Relaxed structures from a DFT study of O at the asymmetric 52.2° grain boundary (3 -4 0)/(2 -11 10) (Σ75) in fcc Rh

They can include metastable forms and reference structures, such as a clean host or a free molecule. Learned potentials proposed many of the starting structures, and made any amorphous part.

A form of the boundary (O4Rh232), relaxed in r2SCAN:
236
Lattice="9.6897 0 -0.0025 2.2361 11.1804 -0.0112 3.5806 2.0635 30.2733" pbc="T T T"
Rh 3.535 0.262 0.177
Rh 4.291 3.986 0.199
Rh 5.032 7.713 0.181
Rh 0.935 0.786 0.58
Rh 1.678 4.505 0.554
Rh 2.425 8.238 0.572
Rh 8.755 5.031 0.95
Rh 9.501 8.757 0.945
Rh 8.018 1.307 0.954
Rh 5.4 1.821 1.324
Rh 6.156 5.556 1.336
Rh 6.894 9.28 1.336
Rh 2.8 2.352 1.717
Rh 3.536 6.073 1.705
Rh 4.285 9.802 1.698
Rh 9.878 2.876 2.091
Rh 10.613 6.595 2.083
Rh 11.364 10.324 2.078
Rh 7.262 3.375 2.468
Rh 8.015 7.129 2.484
Rh 8.754 10.856 2.466
Rh 4.655 3.912 2.843
Rh 5.4 7.637 2.827
Rh 6.146 11.372 2.837
Rh 1.312 0.708 3.23
Rh 2.048 4.447 3.229
Rh 2.779 8.163 3.212
Rh 8.381 1.23 3.599
Rh 9.116 4.948 3.61
Rh 9.86 8.707 3.601
Rh 5.759 1.738 4.016
Rh 6.525 5.465 3.974
Rh 7.268 9.221 4.01
Rh 4.652 9.734 4.328
Rh 3.168 2.287 4.399
Rh 3.908 5.999 4.37
Rh 10.24 2.775 4.73
Rh 10.967 6.521 4.734
Rh 11.753 10.281 4.752
Rh 7.605 3.284 5.142
Rh 9.142 10.772 5.146
Rh 8.405 7.078 5.157
Rh 5.81 7.543 5.445
Rh 5.028 3.834 5.513
Rh 6.519 11.271 5.504
Rh 2.355 4.372 5.848
Rh 3.191 8.101 5.813
Rh 1.695 0.639 5.974
Rh 10.308 8.634 6.191
Rh 8.755 1.144 6.254
Rh 9.464 4.841 6.275
Rh 6.917 5.372 6.581
Rh 6.048 1.622 6.687
Rh 7.81 9.308 6.94
Rh 5.096 9.484 6.896
Rh 4.402 6.023 7.046
Rh 3.487 2.372 7.089
Rh 10.489 2.761 7.336
Rh 12.122 10.168 7.428
O 2.537 5.389 7.559
Rh 9.076 6.891 7.72
Rh 7.819 3.259 7.815
Rh 11.769 7.317 8.004
Rh 6.465 7.408 8.043
Rh 6.27 11.293 8.104
Rh 7.66 0.648 8.501
Rh 10.076 9.208 8.713
O 4.237 3.361 8.766
Rh 10.72 4.794 8.826
Rh 5.787 4.762 8.893
Rh 1.717 1.183 8.955
Rh 4.259 9.83 9.24
Rh 5.597 1.982 9.322
Rh 4.433 7.211 9.403
Rh 8.429 5.123 9.742
Rh 7.974 10.411 9.662
Rh 9.154 2.452 9.883
Rh 8.24 7.821 9.911
Rh 11.708 10.943 10.119
Rh 3.028 3.08 10.371
Rh 12.011 8.345 10.363
Rh 2.701 5.723 10.489
Rh 5.749 11.53 10.672
Rh 6.065 8.864 10.818
Rh 6.823 3.569 11.049
Rh 6.398 6.259 10.967
Rh 7.24 0.911 11.103
Rh 9.791 9.43 11.335
Rh 10.499 4.118 11.439
Rh 10.132 6.76 11.394
Rh 10.944 1.453 11.604
Rh 3.856 9.98 11.842
Rh 4.557 4.638 11.996
Rh 4.172 7.32 11.983
Rh 4.961 2.008 12.1
Rh 7.577 10.524 12.315
Rh 8.296 5.198 12.512
Rh 7.939 7.85 12.477
Rh 8.696 2.531 12.624
Rh 11.293 11.068 12.812
Rh 11.656 8.413 12.976
Rh 2.702 3.088 13.094
Rh 12.016 5.742 13.061
Rh 5.329 11.616 13.321
Rh 5.701 8.967 13.481
Rh 6.059 6.299 13.581
Rh 6.435 3.637 13.656
Rh 6.819 0.99 13.793
Rh 9.421 9.507 13.978
Rh 9.794 6.839 14.075
Rh 10.166 4.176 14.156
Rh 10.548 1.526 14.291
Rh 13.149 10.057 14.489
Rh 3.834 7.396 14.607
Rh 4.203 4.717 14.67
Rh 4.578 2.07 14.802
Rh 7.191 10.611 14.975
Rh 7.561 7.948 15.109
Rh 7.937 5.267 15.167
Rh 8.308 2.604 15.302
Rh 10.92 11.145 15.474
Rh 11.296 8.498 15.606
Rh 11.665 5.82 15.669
Rh 2.35 3.158 15.787
Rh 4.95 11.689 15.985
Rh 5.333 9.039 16.12
Rh 5.705 6.376 16.201
Rh 6.078 3.708 16.298
Rh 8.679 12.225 16.484
Rh 9.064 9.578 16.62
Rh 9.439 6.916 16.695
Rh 9.797 4.248 16.796
Rh 10.169 1.599 16.955
Rh 3.482 7.473 17.216
Rh 12.797 10.127 17.182
Rh 3.843 4.802 17.301
Rh 4.205 2.147 17.464
Rh 6.803 10.684 17.652
Rh 7.559 5.365 17.799
Rh 7.202 8.017 17.764
Rh 7.922 2.691 17.961
Rh 10.537 11.207 18.176
Rh 11.327 5.895 18.294
Rh 10.941 8.577 18.28
Rh 11.642 3.235 18.434
Rh 4.554 11.762 18.672
Rh 4.999 9.097 18.837
Rh 5.708 3.785 18.941
Rh 5.367 6.456 18.882
Rh 8.675 9.646 19.227
Rh 8.258 12.304 19.174
Rh 9.101 6.956 19.309
Rh 9.434 4.351 19.458
Rh 9.75 1.685 19.604
Rh 12.798 7.493 19.787
Rh 3.487 4.87 19.913
Rh 12.471 10.135 19.905
Rh 3.791 2.272 20.157
Rh 7.258 5.394 20.365
Rh 6.345 10.764 20.393
Rh 7.07 8.092 20.534
Rh 7.525 2.804 20.614
Rh 11.065 6.004 20.873
Rh 11.24 3.385 21.036
Rh 9.902 11.234 20.954
Rh 13.781 12.032 21.322
Rh 9.711 8.453 21.383
Rh 4.779 8.421 21.451
O 11.262 9.854 21.51
Rh 5.423 4.007 21.563
Rh 7.838 12.567 21.775
Rh 9.229 1.922 22.172
Rh 9.034 5.807 22.233
Rh 3.73 5.898 22.273
Rh 7.68 9.956 22.461
Rh 6.423 6.325 22.556
O 12.961 7.827 22.717
Rh 3.376 3.047 22.848
Rh 5.009 10.454 22.94
Rh 11.096 7.192 23.23
Rh 12.011 10.843 23.187
Rh 7.689 3.907 23.336
Rh 10.402 3.731 23.38
Rh 9.45 11.593 23.589
Rh 8.582 7.843 23.695
Rh 6.035 8.374 24.002
Rh 6.743 12.071 24.023
Rh 5.191 4.582 24.086
Rh 13.804 12.576 24.302
Rh 13.144 8.843 24.429
Rh 12.308 5.115 24.463
Rh 8.979 1.944 24.772
Rh 9.688 5.672 24.831
Rh 10.47 9.381 24.763
Rh 6.356 2.443 25.131
Rh 7.093 6.137 25.119
Rh 7.893 9.931 25.135
Rh 3.746 2.934 25.524
Rh 4.531 6.694 25.542
Rh 5.259 10.44 25.546
Rh 10.846 3.481 25.949
Rh 11.59 7.216 25.906
Rh 12.331 10.928 25.878
Rh 8.231 3.995 26.266
Rh 8.973 7.75 26.303
Rh 9.739 11.477 26.26
Rh 5.639 4.508 26.675
Rh 6.382 8.267 26.666
Rh 7.117 11.985 26.678
Rh 13.45 8.768 27.047
Rh 14.186 12.507 27.047
Rh 12.72 5.052 27.064
Rh 10.099 5.578 27.449
Rh 10.844 9.303 27.433
Rh 11.589 13.023 27.428
Rh 6.745 2.359 27.811
Rh 7.484 6.087 27.792
Rh 8.236 9.841 27.808
Rh 4.135 2.891 28.198
Rh 4.886 6.62 28.193
Rh 5.62 10.339 28.186
Rh 11.213 3.413 28.578
Rh 11.963 7.142 28.571
Rh 12.699 10.863 28.559
Rh 8.605 3.936 28.94
Rh 9.343 7.659 28.94
Rh 10.098 11.394 28.953
Rh 5.998 4.458 29.331
Rh 6.743 8.184 29.326
Rh 7.481 11.908 29.322
Rh 13.074 4.977 29.704
Rh 13.821 8.71 29.722
Rh 14.564 12.429 29.696
Rh 10.467 5.502 30.095
Rh 11.207 9.229 30.077
Rh 11.964 12.953 30.099

A form of the boundary (O4Rh232), relaxed in r2SCAN:
236
Lattice="9.6897 0 0.0068 2.2361 11.1804 -0.01 3.5643 2.0271 30.2176" pbc="T T T"
Rh 3.536 0.262 0.178
Rh 4.29 3.992 0.205
Rh 5.03 7.713 0.18
Rh 1.673 4.506 0.538
Rh 0.932 0.787 0.577
Rh 2.425 8.239 0.578
Rh 8.756 5.032 0.947
Rh 9.497 8.759 0.942
Rh 8.015 1.304 0.959
Rh 5.403 1.825 1.324
Rh 6.155 5.555 1.334
Rh 6.892 9.278 1.328
Rh 2.798 2.357 1.717
Rh 3.534 6.069 1.706
Rh 4.287 9.802 1.696
Rh 9.877 2.879 2.09
Rh 10.612 6.595 2.093
Rh 11.365 10.322 2.078
Rh 7.264 3.378 2.47
Rh 8.012 7.131 2.484
Rh 8.751 10.852 2.468
Rh 3.905 0.197 2.835
Rh 5.397 7.635 2.829
Rh 4.661 3.909 2.858
Rh 1.312 0.708 3.227
Rh 2.048 4.44 3.229
Rh 2.782 8.163 3.217
Rh 8.378 1.229 3.601
Rh 9.119 4.953 3.6
Rh 9.877 8.71 3.609
Rh 5.764 1.742 4.018
Rh 6.526 5.47 3.975
Rh 7.269 9.208 3.994
Rh 4.65 9.732 4.324
Rh 3.178 2.258 4.397
Rh 3.908 5.992 4.357
Rh 10.244 2.77 4.727
Rh 10.978 6.508 4.76
Rh 11.771 10.293 4.764
Rh 7.603 3.291 5.145
Rh 9.139 10.78 5.149
Rh 8.399 7.099 5.151
Rh 5.036 3.843 5.535
Rh 5.789 7.521 5.458
Rh 6.524 11.257 5.456
Rh 2.367 4.348 5.81
Rh 3.189 8.093 5.822
Rh 1.736 0.671 6.019
Rh 8.752 1.153 6.239
Rh 9.464 4.852 6.242
Rh 10.312 8.644 6.187
Rh 6.937 5.395 6.6
Rh 5.966 1.641 6.706
Rh 5.115 9.495 6.878
Rh 7.841 9.407 7.014
Rh 4.291 5.989 7.061
Rh 10.421 2.762 7.364
Rh 12.121 10.207 7.427
Rh 3.524 2.649 7.518
O 2.944 4.599 7.686
Rh 9.09 6.896 7.703
Rh 7.813 3.269 7.809
Rh 11.777 7.341 8.016
Rh 6.472 7.472 8.012
Rh 6.234 11.406 8.02
Rh 7.626 0.669 8.467
Rh 10.757 4.979 8.613
Rh 10.067 9.227 8.695
Rh 1.663 1.128 8.925
Rh 5.824 4.699 8.852
Rh 4.243 9.809 9.213
Rh 5.5 1.968 9.334
Rh 4.439 7.254 9.355
Rh 7.95 10.396 9.6
Rh 8.532 5.105 9.739
Rh 9.138 2.41 9.854
Rh 8.252 7.806 9.893
O 4.165 4.497 10.037
Rh 11.681 10.916 10.092
Rh 3.08 2.865 10.269
Rh 2.649 5.779 10.405
Rh 11.998 8.342 10.352
Rh 5.749 11.487 10.639
Rh 6.075 8.85 10.785
Rh 6.442 6.237 10.901
Rh 6.87 3.525 10.984
Rh 7.234 0.883 11.082
Rh 9.777 9.413 11.324
Rh 10.503 4.1 11.364
Rh 10.139 6.745 11.369
Rh 10.942 1.433 11.566
Rh 3.862 9.969 11.82
Rh 4.629 4.631 12.006
Rh 4.205 7.325 11.956
Rh 4.978 1.961 12.081
Rh 7.573 10.502 12.285
Rh 8.307 5.185 12.478
Rh 7.918 7.844 12.463
Rh 8.712 2.51 12.593
Rh 11.287 11.046 12.782
Rh 11.661 8.397 12.934
Rh 12.015 5.728 13.022
Rh 2.7 3.072 13.059
Rh 5.332 11.605 13.29
Rh 5.699 8.955 13.466
Rh 6.453 3.608 13.628
Rh 6.07 6.279 13.555
Rh 6.821 0.966 13.764
Rh 9.802 6.823 14.039
Rh 9.425 9.487 13.955
Rh 10.18 4.157 14.109
Rh 10.553 1.506 14.259
Rh 13.149 10.039 14.463
Rh 4.21 4.695 14.62
Rh 3.83 7.378 14.574
Rh 4.586 2.047 14.773
Rh 7.195 10.586 14.952
Rh 7.95 5.25 15.133
Rh 7.561 7.926 15.084
Rh 8.316 2.59 15.265
Rh 10.925 11.129 15.444
Rh 11.682 5.798 15.643
Rh 11.301 8.481 15.598
Rh 2.362 3.137 15.754
Rh 4.959 11.67 15.959
Rh 5.331 9.02 16.108
Rh 5.709 6.353 16.178
Rh 6.086 3.689 16.262
Rh 8.69 12.21 16.453
Rh 9.059 9.568 16.59
Rh 9.442 6.897 16.663
Rh 9.813 4.221 16.751
Rh 10.18 1.571 16.927
Rh 3.496 7.449 17.195
Rh 12.812 10.104 17.158
Rh 3.85 4.779 17.283
Rh 4.224 2.13 17.435
Rh 6.799 10.666 17.625
Rh 7.204 7.991 17.739
Rh 7.594 5.332 17.754
Rh 7.939 2.674 17.932
Rh 10.533 11.215 18.136
Rh 10.882 8.545 18.211
Rh 11.307 5.851 18.261
Rh 11.65 3.207 18.397
Rh 4.569 11.743 18.651
Rh 5.373 6.431 18.849
Rh 5.734 3.763 18.893
Rh 5.008 9.077 18.853
Rh 8.277 12.293 19.135
Rh 8.641 9.651 19.233
Rh 9.07 6.939 19.316
Rh 9.436 4.326 19.432
Rh 9.762 1.689 19.578
Rh 12.863 7.397 19.812
Rh 3.514 4.834 19.865
Rh 12.431 10.312 19.948
Rh 3.831 2.26 20.125
O 11.346 8.679 20.18
Rh 7.259 5.37 20.324
Rh 6.373 10.766 20.363
Rh 6.98 8.071 20.478
Rh 7.561 2.78 20.617
Rh 11.073 5.922 20.862
Rh 10.012 11.208 20.883
Rh 11.268 3.367 21.004
Rh 13.848 12.048 21.292
Rh 9.687 8.477 21.365
Rh 5.444 3.949 21.522
Rh 4.754 8.197 21.604
Rh 7.885 12.508 21.75
Rh 9.277 1.771 22.197
Rh 9.04 5.704 22.205
Rh 3.735 5.835 22.202
Rh 7.698 9.907 22.409
Rh 6.421 6.28 22.515
O 12.567 8.577 22.531
Rh 11.987 10.527 22.699
Rh 3.391 2.969 22.791
Rh 5.09 10.414 22.853
Rh 7.67 3.769 23.204
Rh 11.22 7.187 23.156
Rh 10.396 3.681 23.339
Rh 9.545 11.535 23.511
Rh 8.575 7.781 23.617
Rh 5.2 4.532 24.03
Rh 6.048 8.325 23.975
Rh 6.76 12.023 23.978
Rh 13.775 12.505 24.198
Rh 12.323 5.084 24.395
Rh 13.144 8.828 24.407
Rh 10.475 9.333 24.682
Rh 8.987 1.919 24.761
Rh 9.723 5.655 24.759
Rh 6.373 2.396 25.069
Rh 7.113 6.077 25.066
Rh 7.909 9.885 25.072
Rh 3.74 2.883 25.453
Rh 4.533 6.668 25.457
Rh 5.268 10.406 25.49
Rh 12.333 10.919 25.82
Rh 10.861 3.444 25.893
Rh 11.603 7.184 25.861
Rh 8.242 3.968 26.223
Rh 8.986 7.706 26.242
Rh 9.747 11.434 26.2
Rh 5.634 4.466 26.608
Rh 6.392 8.223 26.617
Rh 7.133 11.947 26.616
Rh 12.729 5.013 27
Rh 13.463 8.737 26.989
Rh 14.199 12.468 26.991
Rh 10.115 5.541 27.388
Rh 10.85 9.267 27.359
Rh 11.607 12.979 27.382
Rh 6.76 2.324 27.749
Rh 7.499 6.045 27.733
Rh 8.247 9.798 27.747
Rh 4.147 2.854 28.139
Rh 4.899 6.581 28.124
Rh 5.635 10.298 28.127
Rh 11.224 3.374 28.522
Rh 11.978 7.107 28.511
Rh 12.713 10.819 28.501
Rh 8.619 3.898 28.889
Rh 9.357 7.621 28.883
Rh 10.109 11.351 28.893
Rh 6.014 4.417 29.276
Rh 6.756 8.145 29.271
Rh 7.496 11.872 29.258
Rh 13.086 4.938 29.64
Rh 14.579 12.389 29.64
Rh 13.838 8.67 29.679
Rh 10.481 5.463 30.037
Rh 11.222 9.184 30.012
Rh 11.975 12.914 30.04

A form of the boundary (O4Rh234), relaxed in r2SCAN:
238
Lattice="9.6897 0 -0.0027 2.2361 11.1804 -0.0065 4.8539 2.8128 30.5154" pbc="T T T"
Rh 3.545 0.264 0.196
Rh 4.291 3.985 0.209
Rh 5.023 7.711 0.183
Rh 0.936 0.783 0.578
Rh 1.681 4.507 0.578
Rh 2.421 8.234 0.566
Rh 8.015 1.304 0.944
Rh 9.502 8.755 0.938
Rh 8.764 5.034 0.965
Rh 5.412 1.828 1.337
Rh 6.152 5.554 1.335
Rh 6.891 9.277 1.324
Rh 2.802 2.348 1.72
Rh 3.537 6.072 1.7
Rh 4.284 9.806 1.705
Rh 9.877 2.87 2.093
Rh 10.623 6.594 2.092
Rh 11.366 10.325 2.084
Rh 8.756 10.843 2.446
Rh 7.27 3.397 2.477
Rh 8.009 7.116 2.456
Rh 5.388 7.633 2.837
Rh 6.148 11.38 2.846
Rh 4.659 3.918 2.857
Rh 1.302 0.725 3.235
Rh 2.042 4.421 3.237
Rh 2.792 8.166 3.219
Rh 8.372 1.245 3.582
Rh 9.126 4.958 3.621
Rh 9.868 8.674 3.585
Rh 5.788 1.761 4.006
Rh 6.524 5.486 4.008
Rh 7.237 9.198 3.957
Rh 4.649 9.752 4.336
Rh 3.172 2.296 4.393
Rh 3.901 5.975 4.367
Rh 11 6.501 4.743
Rh 11.753 10.239 4.748
Rh 10.235 2.798 4.771
Rh 8.381 7.032 5.129
Rh 9.116 10.753 5.057
Rh 7.632 3.328 5.205
Rh 5.043 3.84 5.522
Rh 5.761 7.552 5.52
Rh 6.543 11.327 5.495
Rh 1.706 0.696 5.935
Rh 3.177 8.093 5.856
Rh 2.382 4.318 5.997
Rh 8.75 1.081 6.161
Rh 10.293 8.572 6.222
Rh 9.482 4.908 6.309
Rh 7.672 9.128 6.537
Rh 6.214 1.68 6.724
Rh 6.855 5.433 6.665
Rh 5.047 9.688 6.882
Rh 4.243 5.9 6.977
Rh 3.615 2.231 7.058
Rh 10.321 2.693 7.407
Rh 11.404 6.46 7.406
Rh 12.225 10.361 7.593
Rh 9.55 10.511 7.629
Rh 8.792 6.978 7.747
Rh 6.835 11.201 8.127
Rh 7.987 3.832 8.288
Rh 3.738 7.941 8.39
Rh 6.45 8.271 8.549
Rh 8.37 1.311 8.665
O 4.549 3.216 8.673
Rh 10.864 8.534 8.827
Rh 11.535 4.456 8.921
Rh 5.505 4.912 8.964
Rh 2.201 1.625 9.121
Rh 6.04 2.161 9.438
O 6.206 6.61 9.449
Rh 4.736 10.205 9.371
Rh 9.307 5.507 9.904
Rh 8.584 10.798 9.915
Rh 8.738 8.183 9.996
Rh 9.768 2.884 10.103
Rh 12.265 11.326 10.254
Rh 3.362 6.11 10.384
Rh 3.689 3.369 10.513
Rh 12.677 8.748 10.614
Rh 6.347 11.874 10.752
Rh 7.439 3.941 11.008
Rh 6.658 9.268 10.991
Rh 7.09 6.589 11.151
Rh 7.839 1.291 11.263
Rh 10.776 7.161 11.428
Rh 10.425 9.78 11.423
Rh 11.212 4.534 11.562
Rh 11.571 1.811 11.763
Rh 4.466 10.362 11.991
Rh 5.177 5.03 12.056
Rh 4.832 7.701 12.101
Rh 5.602 2.39 12.216
Rh 8.219 10.902 12.477
Rh 8.955 5.57 12.614
Rh 8.558 8.242 12.613
Rh 9.324 2.931 12.74
Rh 11.916 11.44 12.939
Rh 12.656 6.14 13.112
Rh 3.346 3.463 13.211
Rh 12.301 8.788 13.15
Rh 5.97 12.001 13.436
Rh 6.335 9.342 13.612
Rh 7.062 4.017 13.73
Rh 6.702 6.67 13.715
Rh 7.45 1.361 13.929
Rh 10.059 9.878 14.11
Rh 10.43 7.218 14.155
Rh 10.817 4.558 14.257
Rh 11.175 1.905 14.422
Rh 13.785 10.437 14.614
Rh 4.836 5.105 14.746
Rh 4.48 7.769 14.75
Rh 5.219 2.46 14.912
Rh 7.826 10.984 15.121
Rh 8.187 8.331 15.242
Rh 8.584 5.646 15.274
Rh 8.945 2.993 15.395
Rh 11.552 11.518 15.603
Rh 12.291 6.208 15.766
Rh 11.936 8.872 15.77
Rh 2.986 3.54 15.902
Rh 5.596 12.072 16.093
Rh 5.954 9.419 16.259
Rh 6.712 4.099 16.405
Rh 6.341 6.759 16.361
Rh 9.321 12.616 16.587
Rh 10.069 7.307 16.8
Rh 9.709 9.96 16.786
Rh 10.436 4.635 16.903
Rh 10.802 1.976 17.079
Rh 13.425 10.515 17.304
Rh 4.47 5.189 17.365
Rh 4.115 7.838 17.403
Rh 4.855 2.537 17.577
Rh 7.447 11.046 17.776
Rh 8.213 5.735 17.903
Rh 7.817 8.407 17.902
Rh 8.552 3.075 18.038
Rh 11.169 11.587 18.3
Rh 11.939 6.276 18.414
Rh 12.305 3.615 18.525
Rh 11.594 8.947 18.46
Rh 5.2 12.166 18.752
Rh 5.559 9.443 18.953
Rh 6.346 4.197 19.093
Rh 5.995 6.816 19.088
Rh 8.933 12.686 19.253
Rh 9.681 7.388 19.364
Rh 10.113 4.709 19.524
Rh 9.332 10.036 19.508
Rh 10.425 2.103 19.764
Rh 4.094 5.229 19.902
Rh 13.082 10.608 20.002
Rh 13.409 7.867 20.131
Rh 4.507 2.651 20.261
Rh 7.004 11.093 20.413
Rh 8.033 5.794 20.52
Rh 8.187 3.179 20.601
Rh 7.464 8.47 20.612
Rh 12.035 3.773 21.145
O 10.565 7.367 21.067
Rh 10.732 11.816 21.078
Rh 14.571 12.353 21.394
Rh 11.266 9.065 21.551
Rh 5.236 9.521 21.594
Rh 5.907 5.443 21.689
O 12.222 10.761 21.843
Rh 8.402 12.667 21.85
Rh 10.321 5.706 21.967
Rh 13.033 6.036 22.125
Rh 8.784 10.145 22.228
Rh 9.936 2.776 22.389
Rh 7.979 6.999 22.768
Rh 7.222 3.466 22.887
Rh 4.547 3.616 22.923
Rh 5.367 7.517 23.11
Rh 6.45 11.284 23.109
Rh 12.528 8.077 23.539
Rh 13.156 11.746 23.458
Rh 11.724 4.289 23.633
Rh 10.557 12.297 23.791
Rh 9.916 8.544 23.851
Rh 9.099 4.849 23.979
Rh 7.289 9.069 24.207
Rh 6.478 5.405 24.293
Rh 8.022 12.896 24.355
Rh 14.389 9.659 24.518
Rh 15.065 13.282 24.58
Rh 13.594 5.884 24.659
Rh 10.228 2.65 25.021
Rh 11.01 6.426 24.995
Rh 11.728 10.137 24.993
Rh 9.139 10.649 25.311
Rh 8.39 6.945 25.386
Rh 7.655 3.224 25.459
Rh 6.536 11.18 25.744
Rh 5.018 3.738 25.768
Rh 5.772 7.476 25.773
Rh 12.871 8.002 26.149
Rh 13.599 11.681 26.122
Rh 12.122 4.225 26.18
Rh 10.247 8.491 26.508
Rh 10.983 12.216 26.509
Rh 9.534 4.779 26.558
Rh 6.903 5.304 26.93
Rh 7.645 9.019 26.894
Rh 8.4 12.732 26.934
Rh 13.98 5.811 27.296
Rh 14.729 9.556 27.278
Rh 15.469 13.252 27.281
Rh 10.623 2.597 27.67
Rh 11.383 6.344 27.678
Rh 12.113 10.059 27.659
Rh 9.501 10.58 28.038
Rh 8.015 3.134 28.069
Rh 8.762 6.861 28.059
Rh 5.405 3.652 28.431
Rh 6.148 7.383 28.424
Rh 6.894 11.107 28.422
Rh 12.487 4.171 28.81
Rh 13.235 7.905 28.815
Rh 13.969 11.63 28.796
Rh 9.881 4.701 29.192
Rh 10.619 8.423 29.181
Rh 11.36 12.15 29.178
Rh 7.269 5.222 29.578
Rh 8.007 8.943 29.551
Rh 8.756 12.673 29.572
Rh 14.351 5.743 29.95
Rh 15.091 9.47 29.938
Rh 15.835 13.194 29.937
Rh 11.748 6.266 30.332
Rh 12.48 9.992 30.306
Rh 13.226 13.713 30.319
